Relaxed structures from a DFT study of an adlayer of acac on Ru(10-11)

They can include metastable forms and reference structures, such as a clean host or a free molecule. Learned potentials proposed many of the starting structures, and made any amorphous part.

A slab (C25H35O10Ru56), relaxed in rev-vdW-DF2 with the first 28 atoms held:
126
Lattice="9.7555 0 0 -4.8777 9.4871 0 0 0 27.5" pbc="T T F"
Ru 3.493 0 6
Ru 8.371 1.355 6
Ru 3.493 2.711 6
Ru -1.385 4.066 6
Ru 3.493 5.421 6
Ru -1.385 6.777 6
Ru 3.493 8.132 6
Ru 0.866 0 6.343
Ru 5.743 1.355 6.343
Ru 0.866 2.711 6.343
Ru 5.744 4.066 6.343
Ru 0.866 5.421 6.343
Ru 5.744 6.777 6.343
Ru 0.866 8.132 6.343
Ru 7.241 0 8.058
Ru 2.363 1.355 8.058
Ru 7.241 2.711 8.058
Ru 2.363 4.066 8.058
Ru -2.515 5.421 8.058
Ru 2.363 6.777 8.058
Ru -2.515 8.132 8.058
Ru 4.614 0 8.401
Ru -0.264 1.355 8.401
Ru 4.614 2.711 8.401
Ru -0.264 4.066 8.401
Ru 4.614 5.421 8.401
Ru -0.264 6.777 8.401
Ru 4.614 8.132 8.401
Ru 1.229 0.016 10.143
Ru 1.221 2.714 10.146
Ru 6.11 4.072 10.13
Ru 1.205 5.451 10.133
Ru 6.101 6.784 10.106
Ru 6.087 1.352 10.156
Ru 1.213 8.131 10.155
Ru 8.355 0.004 10.513
Ru 3.478 1.374 10.476
Ru 8.353 2.724 10.512
Ru 3.456 4.091 10.475
Ru -1.384 5.414 10.486
Ru 3.484 6.776 10.528
Ru -1.417 8.142 10.467
Ru 5.058 0.01 12.13
Ru 0.125 1.357 12.134
Ru 4.988 2.703 12.106
Ru 0.181 4.075 12.135
Ru 5.027 5.391 12.089
Ru 0.148 6.785 12.131
Ru 5.052 8.133 12.126
Ru 2.379 2.706 12.446
Ru 7.245 4.053 12.401
Ru 2.44 0.068 12.514
Ru 7.243 1.389 12.519
Ru -2.532 6.796 12.492
Ru 2.4 8.145 12.48
Ru 2.479 5.466 12.662
O 1.22 3.816 13.944
O -1.07 6.841 13.974
O -3.855 7.657 14.006
O 5.453 4.876 14.057
C -3.31 8.875 14.382
O 7.444 1.59 14.525
O 2.648 8.167 14.54
C 3.379 5.891 14.607
C -1.882 8.996 14.612
H 9.419 0.331 14.756
H 4.899 1.62 14.849
C -1.006 7.88 14.764
H -0.774 5.138 14.96
C 4.746 5.376 14.978
H -1.189 3.422 15.061
C 0.666 0.256 15.202
H 2.718 5.199 15.199
C 3.056 7.214 15.238
H 3.226 0.354 15.276
H 1.105 1.257 15.303
C 0.864 3.84 15.272
C -0.552 4.208 15.499
C 6.831 1.645 15.685
H 0.654 6.998 15.735
C 5.455 1.679 15.795
H 2.827 3.33 15.777
C -0.135 7.731 15.932
C 1.851 3.616 16.177
H -4.301 9.351 16.236
H 6.218 4.704 16.333
C 5.302 5.309 16.345
H 0.271 8.691 16.272
H 8.807 1.628 16.518
H -0.796 4.357 16.555
H 5.571 6.318 16.715
C 3.114 7.421 16.715
H -0.759 7.287 16.765
O 3.421 1.381 16.882
C 7.772 1.658 16.862
C 4.641 1.635 16.991
H 4.09 7.854 16.992
H 2.362 8.161 17.012
H 4.561 4.896 17.054
H 2.981 6.487 17.277
H 7.626 0.799 17.528
H 7.636 2.563 17.469
C 1.862 3.774 17.654
H -2.625 8.293 17.684
O -1.461 6.079 18.075
O 2.878 4.27 18.154
H 0.427 2.295 18.275
C 5.174 1.865 18.389
H -0.138 3.999 18.399
H 5.792 2.771 18.46
C 0.727 3.325 18.522
C -3.096 7.7 18.475
O -4.726 9.362 18.5
H 5.794 1.017 18.721
C -2.469 6.457 18.749
C -4.254 8.321 19.034
H 4.314 1.958 19.062
H 1.052 3.374 19.568
H 5.725 5.221 19.648
H 7.392 4.574 19.756
C 6.782 5.485 19.803
H 4.21 6.847 19.971
C 4.755 7.768 20.236
H 4.026 8.521 20.558
H -2.888 5.908 20.814
H 5.422 7.525 21.073

A slab (Ru56), relaxed in rev-vdW-DF2 with the first 28 atoms held:
56
Lattice="9.7555 0 0 -4.8777 9.4871 0 0 0 27.5" pbc="T T F"
Ru 3.493 0 6
Ru 8.371 1.355 6
Ru 3.493 2.711 6
Ru -1.385 4.066 6
Ru 3.493 5.421 6
Ru -1.385 6.777 6
Ru 3.493 8.132 6
Ru 0.866 0 6.343
Ru 5.743 1.355 6.343
Ru 0.866 2.711 6.343
Ru 5.744 4.066 6.343
Ru 0.866 5.421 6.343
Ru 5.744 6.777 6.343
Ru 0.866 8.132 6.343
Ru 7.241 0 8.058
Ru 2.363 1.355 8.058
Ru 7.241 2.711 8.058
Ru 2.363 4.066 8.058
Ru -2.515 5.421 8.058
Ru 2.363 6.777 8.058
Ru -2.515 8.132 8.058
Ru 4.614 0 8.401
Ru -0.264 1.355 8.401
Ru 4.614 2.711 8.401
Ru -0.264 4.066 8.401
Ru 4.614 5.421 8.401
Ru -0.264 6.777 8.401
Ru 4.614 8.132 8.401
Ru 1.225 0.009 10.155
Ru 6.102 1.364 10.154
Ru 1.225 2.72 10.155
Ru 6.102 4.075 10.154
Ru 1.225 5.43 10.154
Ru 6.102 6.785 10.154
Ru 1.225 8.141 10.155
Ru 8.353 0.006 10.487
Ru 3.475 1.362 10.487
Ru 8.353 2.716 10.487
Ru 3.475 4.071 10.487
Ru -1.402 5.427 10.487
Ru 3.475 6.783 10.486
Ru -1.402 8.137 10.487
Ru 5.01 0.007 12.147
Ru 0.133 1.363 12.147
Ru 5.011 2.718 12.147
Ru 0.133 4.073 12.147
Ru 5.011 5.428 12.146
Ru 0.133 6.784 12.147
Ru 5.011 8.139 12.147
Ru 2.343 0.007 12.431
Ru 7.221 1.362 12.431
Ru 2.344 2.718 12.431
Ru 7.221 4.073 12.432
Ru 2.344 5.428 12.431
Ru -2.534 6.784 12.431
Ru 2.344 8.139 12.432
